Relaxed structures: amorphous La40Nb36Si17Te7 oxide

A learned potential made each cell by melting and quenching, and DFT then relaxed it at 0 K.

A cell of the glass, with its volume free (La14Nb12O67Si6Te2), relaxed in r2SCAN+rVV10:
101
Lattice="11.4144 0 0 0 11.4144 0 0 0 11.4144" pbc="T T T"
O 4.548 9.791 0.03
O 2.198 8.066 0.183
O 0.267 0.756 0.283
Nb 1.618 5.933 0.409
Si 9.448 9.211 0.476
La 9.341 1.257 0.781
Te 1.994 0.486 0.936
O 1.113 4.163 1
O 6.915 0.513 1.156
O 8.925 7.875 1.177
O 0.413 6.909 1.478
O 3.898 3.252 1.668
O 9.866 10.271 1.706
O 6.66 3.186 1.774
O 6.52 9.576 1.78
O 4.286 7.766 1.875
O 8.191 5.316 2.204
O 2.651 5.672 2.34
La 6.593 7.21 2.287
O 1.763 1.757 2.401
O 9.278 2.835 2.408
Nb 2.327 3.665 2.419
La 1.987 8.597 2.506
Si 7.943 3.768 2.598
O 4.656 0.654 2.735
O 0.857 10.666 2.735
La 10.069 6.518 2.867
Si 10.727 10.251 3.113
Nb 6.108 11.033 3.05
O 5.278 5.322 3.247
O 10.916 8.721 3.673
La 5.302 2.798 3.8
O 10.234 0.06 4.03
O 7.155 0.714 4.133
Nb 3.762 5.943 4.084
O 7.567 3.562 4.178
O 2.976 4.062 4.215
O 8.048 7.403 4.255
O 2.405 7.332 4.377
O 5.633 9.903 4.482
O 2.755 9.945 4.572
O 0.196 2.802 4.685
O 11.391 5.657 4.656
O 4.94 7.453 4.694
La 1.264 0.568 4.89
La 9.219 2.011 5.038
O 3.392 1.652 5.308
Nb 3.893 8.861 5.548
Nb 0.252 4.266 5.931
La 0.533 7.847 5.961
O 4.155 5.469 6.087
Nb 7.886 7.023 6.051
O 5.427 3.025 6.242
O 0.331 10.162 6.288
O 7.099 5.362 6.425
La 6.823 10.605 6.499
O 9.062 10.3 6.622
O 10.051 3.963 6.67
O 9.609 7.072 6.675
O 2.789 8.002 6.842
O 10.774 1.034 6.914
O 7.584 1.476 6.852
O 4.594 9.921 6.923
Nb 3.352 2.299 7.028
O 1.651 3.134 6.975
O 6.83 8.177 7.066
Si 10.492 10.849 7.077
O 0.812 5.749 7.226
Nb 5.42 4.845 7.308
Si 6.265 2.169 7.399
O 5.119 1.113 7.799
O 2.553 0.829 7.859
O 3.917 3.897 8.215
O 6.51 3.373 8.479
La 2.725 6.337 8.532
O 5.52 6.182 8.593
O 0.432 8.18 8.629
O 10.708 10.613 8.733
La 10.315 6.284 8.87
La 3.902 10.601 9.105
La 0.708 1.28 9.243
Te 8.782 2.961 9.174
O 8.249 7.468 9.306
Nb 6.506 7.82 9.262
O 6.377 9.717 9.344
O 4.104 8.156 9.424
Si 0.214 9.481 9.562
O 8.88 4.714 9.719
O 1.539 10.368 9.877
O 0.884 5.773 10.136
O 10.33 2.396 10.163
O 5.538 0.473 10.43
O 7.792 2.294 10.645
O 2.763 1.504 10.943
O 10.731 9.034 10.879
O 3.451 5.943 11.035
O 6.112 7.482 11.128
O 8.353 10.144 11.11
La 5.507 2.545 11.29
Nb 4.065 7.86 11.379
Nb 6.414 10.49 11.369

A cell of the glass, with its volume free (La13Nb13O68Si5Te3), relaxed in r2SCAN+rVV10:
102
Lattice="11.4153 0 0 0 11.4153 0 0 0 11.4153" pbc="T T T"
O 1.05 5.203 0.006
O 6.741 0.988 0.138
O 3.746 1.528 0.243
O 3.678 8.65 0.523
La 10.045 5.186 0.684
La 7.8 10.22 0.746
O 4.444 5.537 0.785
Nb 6.305 5.87 0.868
O 10.416 9.626 0.927
O 6.653 3.918 1.099
Nb 7.772 2.341 1.319
La 2.3 6.612 1.339
Si 5.105 8.75 1.311
O 0.418 0.713 1.393
O 9.201 0.806 1.443
O 8.04 6.327 1.616
O 5.476 10.287 1.609
La 2.644 10.873 1.598
O 0.03 3.489 1.807
O 10.786 7.085 1.888
O 2.492 4.013 1.963
Si 11.099 8.68 2.121
O 1.302 8.87 2.122
La 4.663 3.195 2.326
O 5.556 7.567 2.306
O 9.121 3.106 2.422
Nb 10.607 1.694 2.487
O 6.616 1.695 2.641
Si 1.243 3.737 2.939
O 3.773 1.069 2.999
O 7.926 10.007 3.114
O 5.619 5.235 3.202
O 3.775 9.57 3.385
O 1.164 2.232 3.549
O 10.404 9.11 3.519
O 3.19 7.091 3.826
O 0.903 4.982 3.897
La 8.702 7.139 3.896
O 10.395 0.691 3.988
La 5.871 11.174 3.952
Nb 5.025 6.618 4.212
O 1.807 11.036 4.244
O 3.483 3.268 4.52
Te 2.369 8.907 4.476
Nb 2.689 1.214 4.607
Nb 9.218 10.561 4.575
O 8.072 5.054 4.721
O 6.383 7.579 5.026
O 7.999 0.364 5.108
O 5.965 3.204 5.175
O 10.571 3.276 5.151
O 10.583 6.673 5.454
O 8.612 8.89 5.52
O 4.17 0.623 5.583
Si 4.513 3.839 5.628
Nb 11.28 4.931 5.617
O 4.585 5.467 5.711
Te 7.769 3.636 5.851
O 3.323 9.085 6.06
O 6.136 10.102 6.176
O 10.441 10.666 6.154
O 1.773 1.778 6.293
La 10.702 1.507 6.751
O 1.113 4.713 6.95
Nb 7.117 8.686 6.898
O 9.656 4.627 7.038
O 4.086 3.381 7.114
O 8.121 6.938 7.303
La 10.352 8.614 7.283
O 6.97 4.485 7.365
La 4.317 10.637 7.458
Nb 2.49 2.447 8
O 8.197 9.511 8.036
O 1.116 8.104 8.119
O 5.637 8.328 8.272
Te 8.77 5.558 8.417
O 9.333 2.152 8.491
O 0.826 2.113 8.668
O 3.462 1.085 8.784
O 10.256 6.676 8.905
La 5.124 4.678 8.965
La 1.085 5.824 9.125
O 2.749 3.884 9.347
O 3.234 9.396 9.254
O 11.116 10.06 9.309
O 5.631 2.544 9.549
O 3.85 6.751 9.684
Nb 1.36 9.129 9.698
O 5.339 10.707 9.827
Si 9.813 2.685 9.907
O 10.711 4.068 9.945
Nb 4.695 8.336 9.885
Nb 5.166 1.05 10.482
O 6.648 5.784 10.486
O 9.098 10.958 10.469
O 10.832 1.613 10.688
O 1.167 7.735 10.824
O 1.425 10.703 10.929
O 8.693 3.052 11.05
Nb 10.799 11.113 11.052
La 1.491 2.885 11.177
O 6.073 8.288 11.396

A cell of the glass, with its volume free (La14Nb12O67Si6Te2), relaxed in r2SCAN+rVV10:
101
Lattice="11.4375 0 0 0 11.4375 0 0 0 11.4375" pbc="T T T"
O 2.669 8.272 0.027
O 0.813 3.182 0.109
O 10.933 0.184 0.238
O 9.044 7.106 0.432
Si 0.987 11.367 0.862
O 3.95 5.9 0.952
Nb 10.465 5.853 0.975
La 10.041 9.444 0.961
O 5.458 1.709 1.203
La 6.893 6.478 1.182
O 8.222 1.928 1.377
O 9.045 4.537 1.45
O 2.836 3.571 1.64
O 0.877 9.942 1.596
O 1.607 1.186 1.684
O 11.213 7.422 1.698
Nb 6.686 0.494 1.916
O 8.141 10.486 2.001
O 5.316 10.573 2.037
Si 9.104 3.052 2.146
O 0.333 4.854 2.108
O 10.614 2.398 2.192
Nb 1.011 3.077 2.153
La 2.009 7.899 2.31
Nb 4.117 4.705 2.607
O 5.963 4.841 2.632
O 6.261 8.146 2.625
Si 5.269 9.342 3.107
O 3.751 8.915 3.387
O 6.88 1.02 3.693
O 4.263 3.134 3.68
O 8.757 3.13 3.701
O 10.282 10.344 3.702
O 3.379 5.968 3.751
O 1.361 2.787 4.038
O 8.555 6.717 4.077
La 8.173 9.044 4.057
O 1.197 9.059 4.258
O 3.394 0.275 4.486
O 5.949 9.85 4.515
La 9.654 1.109 4.668
La 6.7 3.551 4.711
Si 11.228 9.599 4.835
Nb 3.237 1.995 4.923
O 11.203 5.267 5.321
O 10.334 8.311 5.278
La 3.027 9.477 5.645
O 2.679 4.224 5.707
Nb 9.444 6.43 5.672
O 5.367 5.045 5.814
Nb 0.804 3.872 5.889
Nb 3.881 6.073 5.854
O 4.539 7.75 5.911
O 8.5 10.643 5.917
La 6.232 0.188 5.995
O 4.847 2.153 5.965
O 0.069 10.71 6.04
O 7.899 1.946 6.099
O 8.585 4.804 6.059
O 10.922 2.456 6.244
O 1.962 7.005 6.19
O 2.129 1.909 6.503
O 8.579 7.398 6.999
O 4.377 10.808 7.099
La 8.875 3.241 7.694
O 0.884 4.449 7.735
Te 8.997 10.14 7.729
O 3.498 5.666 7.761
La 0.608 0.837 7.875
La 4.008 3.269 7.917
Nb 1.574 6.539 7.94
O 11.178 6.797 7.946
O 7.121 10.34 8.133
O 9.546 0.443 8.265
O 6.196 3.851 8.351
O 2.344 10.683 8.62
Si 3.961 11.069 8.628
O 2.268 8.098 8.721
O 4.283 1.128 9.142
O 8.265 5.262 9.135
O 1.93 2.448 9.25
O 10.693 2.716 9.273
La 9.383 7.177 9.329
O 4.76 10.037 9.626
Si 7.013 4.333 9.664
Nb 0.75 3.748 9.821
O 1.961 5.529 9.914
O 8.699 9.653 9.972
O 7.818 2.961 10.086
Nb 6.665 9.859 10.134
Nb 1.868 9.294 10.203
O 0.08 8.995 10.284
O 3.948 3.888 10.36
Te 3.914 5.746 10.45
La 9.026 1.183 10.688
O 10.912 5.479 10.682
O 6.173 5.187 10.771
O 6.542 8.256 10.939
O 2.078 11.157 11.077
O 6.932 11.368 11.17
La 3.575 1.763 11.415

A cell of the glass, with its volume free (La14Nb12O67Si6Te2), relaxed in r2SCAN+rVV10:
101
Lattice="11.4874 0 0 0 11.4874 0 0 0 11.4874" pbc="T T T"
La 8.051 8.577 0.128
O 2.801 0.903 0.165
Nb 0.842 8.076 0.329
O 11.3 4.175 0.397
Nb 10.363 2.388 0.492
O 2.439 5.127 0.546
O 9.388 10.562 0.719
La 4.404 6.98 1.237
O 5.778 5.005 1.415
La 1.078 11.425 1.536
O 8.904 1.675 1.557
O 0.223 6.562 1.581
Te 1.064 4.882 1.77
O 6.475 7.913 1.887
O 11.433 2.112 2.042
O 1.423 8.863 2.117
O 2.91 2.973 2.15
Nb 8.938 11.353 2.314
O 5.445 1.553 2.654
Si 6.425 4.618 2.84
O 2.581 6.415 2.921
O 8.832 7.781 2.925
O 7.589 10.348 2.908
O 2.639 0.153 3.144
O 7.621 3.521 3.066
Si 7.222 7.526 3.233
O 10.606 11.01 3.241
Nb 3.64 1.698 3.258
O 10.135 5.234 3.448
O 7.036 5.954 3.61
O 5.266 3.942 3.763
Nb 2.181 8.124 3.757
La 9.936 2.913 3.917
O 4.033 8.516 3.887
Te 10.285 6.987 3.955
O 8.179 1.137 4.179
Nb 6.533 2.128 4.229
O 6.566 8.317 4.513
O 1.013 9.439 4.699
O 3.445 2.324 4.974
La 3.284 4.827 4.971
O 5.652 0.682 5.125
Si 5.04 8.024 5.16
Nb 11.124 10.803 5.179
O 1.943 7.113 5.323
O 10.776 1.138 5.425
O 4.904 6.473 5.477
O 9.27 6.968 5.512
La 7.212 10.503 5.556
O 9.667 9.91 5.783
O 6.486 3.055 5.881
O 9.324 3.657 5.913
O 1.1 4.354 5.913
O 4.825 9.077 6.347
La 7.652 5.104 6.486
O 0.821 10.932 6.757
La 4.785 1.877 7.13
O 3.449 3.893 7.14
O 7.598 8.722 7.084
La 1.869 8.385 7.226
O 1.216 2.026 7.511
Nb 9.322 8.072 7.546
O 3.223 0.156 7.646
La 10.105 2.32 7.553
Si 1.64 0.493 7.663
Nb 1.574 4.135 7.669
O 11.141 8.694 7.818
O 6.543 11.455 7.777
O 9.277 6.248 7.935
O 1.655 6.07 8.001
O 8.056 3.51 8.371
O 6.43 6.231 8.398
O 9.11 0.235 8.58
O 11.302 3.976 8.609
La 5.637 8.929 8.647
O 3.491 7.59 8.773
Si 7.54 0.086 9.079
O 1.331 11.478 9.206
O 9.021 8.521 9.307
O 4.236 1.755 9.554
O 2.527 4.301 9.599
Nb 2.643 6.225 9.815
La 10.637 10.297 9.839
O 7.213 1.464 9.914
Si 7.662 3.016 9.86
Nb 3.21 0.239 9.963
La 10.255 5.576 9.992
O 7.279 10.299 10.04
O 4.216 10.257 10.06
Nb 6.396 5.9 10.17
O 0.799 6.744 10.289
O 6.379 3.869 10.396
O 4.451 5.659 10.64
O 9.038 3.27 10.734
O 5.975 7.703 10.727
O 8.117 6.159 10.887
O 11.059 1.034 11.033
O 1.034 9.873 11.228
La 4.019 3.344 11.362
O 2.735 7.663 11.355
O 10.499 8.211 11.394

A cell of the glass, with its volume free (La12Nb12O66Si6Te3), relaxed in r2SCAN+rVV10:
99
Lattice="11.3026 0 0 0 11.3026 0 0 0 11.3026" pbc="T T T"
Si 10.886 2.661 0.11
Nb 10.915 8.853 0.329
Nb 5.218 1.108 0.433
O 10.031 3.968 0.594
La 8.093 5.589 0.649
O 9.918 7.303 0.771
La 0.529 5.579 0.957
O 11.013 1.414 1.143
O 4.89 8.287 1.089
O 4.802 2.681 1.297
O 6.803 0.922 1.396
La 1.86 11.145 1.548
O 7.486 9.551 1.563
O 4.39 11.006 1.733
La 4.057 5.022 1.756
O 11.205 9.721 1.922
La 9.189 0.21 2.082
Nb 5.644 9.614 2.076
O 2.01 6.939 2.154
O 1.939 4.225 2.296
O 6.41 6.07 2.307
O 9.258 5.341 2.95
O 2.192 1.424 3.004
O 8.511 2.465 2.97
Si 2.584 7.427 3.53
La 6.071 2.335 3.576
O 11.212 3.345 3.567
O 2.894 9.063 3.589
O 4 6.587 3.747
O 5.641 8.672 3.71
Nb 2.041 3.077 3.767
O 3.917 3.381 3.814
O 6.147 11.249 3.801
Nb 6.132 6.816 3.98
O 10.409 0.341 4.094
Nb 9.512 3.524 4.114
Si 9.338 6.379 4.22
O 10.433 7.573 4.231
O 7.938 7.13 4.453
O 5.935 5.025 4.679
O 1.756 7.168 4.907
Si 2.896 9.618 5.148
O 3.767 10.984 5.112
Si 5.419 11.113 5.222
O 7.594 3.181 5.281
O 9.658 5.237 5.35
O 1.409 1.586 5.424
O 1.974 4.086 5.527
O 1.349 9.825 5.559
Nb 0.042 8.345 5.736
Te 11.028 0.851 5.755
O 10.161 2.571 5.788
La 3.592 5.687 6.045
O 5.668 7.168 6.036
O 5.587 1.174 6.051
O 5.991 9.904 6.173
O 3.648 8.667 6.257
Te 6.698 4.359 6.485
O 4.886 3.739 6.572
O 10.259 9.479 6.591
Si 5.242 8.548 6.745
La 3.236 1.969 7.006
La 0.13 4.606 6.964
O 0.166 7.066 7.088
O 6.832 3.105 8.103
O 9.463 4.065 8.089
O 8.562 1.093 8.204
O 1.428 3.086 8.234
O 2.541 5.539 8.167
O 1.258 11.29 8.23
La 6.327 0.05 8.338
O 3.953 0.219 8.327
O 5.449 8.608 8.312
O 5.506 5.423 8.647
La 10.318 10.815 8.904
Nb 8.666 2.792 9.033
O 8.042 9.837 9.038
Te 0.921 7.42 9.147
O 3.862 3.316 9.433
O 10.621 8.408 9.442
O 0.345 5.632 9.545
Nb 2.564 10.806 9.502
Nb 2.197 4.248 9.575
O 3.093 9.066 9.629
Nb 5.721 3.942 9.695
O 5.866 1.757 10.074
O 10.12 1.99 10.1
La 4.713 7.334 10.119
O 7.67 3.766 10.395
O 7.165 7.539 10.69
O 0.861 10.371 10.722
O 6.028 10.377 10.733
Nb 7.59 9.34 10.769
O 3.242 0.583 10.958
O 1.031 3.326 10.965
O 2.83 5.444 11.001
O 1.106 7.69 11.127
O 5.628 5.076 11.211
O 9.41 10.128 11.211

A cell of the glass, with its volume free (La14Nb12O67Si6Te2), relaxed in r2SCAN+rVV10:
101
Lattice="11.2891 0 0 0 11.2891 0 0 0 11.2891" pbc="T T T"
Si 3.509 1.381 0.138
O 5.055 1.996 0.181
O 0.492 2.929 0.196
La 3.507 8.803 0.277
La 7.729 9.083 0.45
O 9.638 7.689 0.505
O 9.829 5.105 0.608
O 3.722 11.143 0.629
O 7.776 0.878 0.726
La 4.922 4.504 1.073
O 1.131 8.637 1.133
O 2.791 2.138 1.373
O 3.172 6.427 1.353
Nb 0.79 2.052 1.735
O 5.352 9.225 1.744
O 9.979 10.371 1.748
Nb 9.91 6.643 2.033
O 1.097 0.089 2.147
La 5.46 0.28 2.167
O 10.157 1.837 2.198
O 7.01 4.105 2.162
O 0.55 5.958 2.154
O 7.892 7.067 2.273
Nb 0.351 9.646 2.408
Nb 8.72 0.516 2.458
O 7.578 10.284 2.595
Nb 2.162 6.63 2.901
O 0.965 3.231 3.131
O 5.485 6.047 3.138
O 10.471 8.01 3.211
Nb 7.252 5.467 3.338
O 7.405 1.659 3.357
O 4.958 2.555 3.507
O 9.367 5.393 3.499
O 2.08 8.413 3.487
La 6.254 8.593 3.897
O 2.866 5.466 4.113
O 9.51 0.442 4.323
Si 6.37 2.534 4.292
La 10.212 3.31 4.446
O 5.379 10.778 4.398
O 0.374 10.021 4.472
O 7.119 3.887 4.823
La 2.729 2.913 4.885
O 7.227 6.597 5.05
Si 10.838 11.259 5.085
O 0.547 1.278 5.221
O 4.366 8.158 5.19
La 9.49 7.175 5.505
O 8.133 9.289 5.482
O 3.578 0.756 5.622
La 2.748 9.646 5.555
Si 5.149 0.411 5.721
O 6.235 1.653 5.706
O 0.658 4.291 5.698
La 4.836 5.951 5.774
O 4.288 3.788 6.233
O 9.374 4.903 6.21
O 10.538 10.999 6.671
O 10.218 2.626 7.005
O 11.235 6.637 7.082
O 5.401 10.83 7.077
O 1.881 2.423 7.213
Te 8.392 9.967 7.206
Nb 0.371 1.419 7.315
Nb 11.14 4.829 7.308
La 7.765 3.633 7.392
O 2.15 8.339 7.392
O 9.591 8.589 7.573
O 3.274 5.852 7.693
O 1.733 11.132 7.805
O 6.415 5.598 7.872
O 7.014 8.865 8.06
O 4.636 7.907 8.226
Si 3.062 7.329 8.286
La 3.544 3.59 8.455
O 5.937 2.566 8.753
O 0.977 4.419 8.754
Nb 5.54 9.999 8.844
O 9.374 4.718 8.856
La 0.268 8.732 8.905
O 11.131 1.108 9.125
Nb 6.094 6.889 9.194
O 3.694 10.201 9.284
Si 2.328 11.117 9.309
O 8.516 1.749 9.454
O 2.419 7.376 9.783
O 6.346 11.284 9.8
O 2.846 1.313 9.911
O 10.964 6.667 9.851
O 9.357 10.322 9.923
O 7.827 7.041 10.067
Nb 9.368 5.914 10.292
O 5.784 8.716 10.341
O 1.362 10.307 10.292
Te 9.831 0.769 10.445
Nb 6.753 2.128 10.358
O 5.226 6.037 10.483
O 3.306 4.112 10.724
O 7.074 3.81 10.853
La 1.374 5.201 10.982
